Relaxed structures from a DFT study of the gas-phase abstraction Pt(MeCp)(CH3)3 + OH → Pt(cyclo[C(CH2)CHCHCHCH])(CH3)3 + H2O

They can include metastable forms and fragments. Learned potentials proposed many of the starting structures.

The reactants' complex (9 C, 17 H, 1 O and 1 Pt atoms, doublet), relaxed in ωB97X-D3(BJ):
28
pbc="F F F"
Pt 0.195 0.069 -0.532
C 1.57 -1.344 -1.128
H 1.096 -2.294 -1.418
H 2.141 -0.973 -1.993
H 2.286 -1.539 -0.312
C -0.178 0.265 -2.542
H 0.636 0.844 -3.004
H -0.243 -0.71 -3.044
H -1.129 0.801 -2.687
C -1.279 -1.356 -0.614
H -1.384 -1.839 0.37
H -1.077 -2.129 -1.369
H -2.233 -0.866 -0.867
C -1.563 0.386 2.345
H -1.764 1.038 3.21
H -1.258 -0.601 2.721
H -2.5 0.271 1.781
C -0.488 0.985 1.487
C 0.907 0.705 1.572
H 1.378 0.035 2.291
C 1.588 1.522 0.597
H 2.663 1.55 0.426
C 0.615 2.295 -0.08
H 0.808 3.009 -0.88
C -0.678 1.95 0.444
H -1.63 2.389 0.151
O 0.784 -2.29 2.022
H 0.735 -2.173 1.049
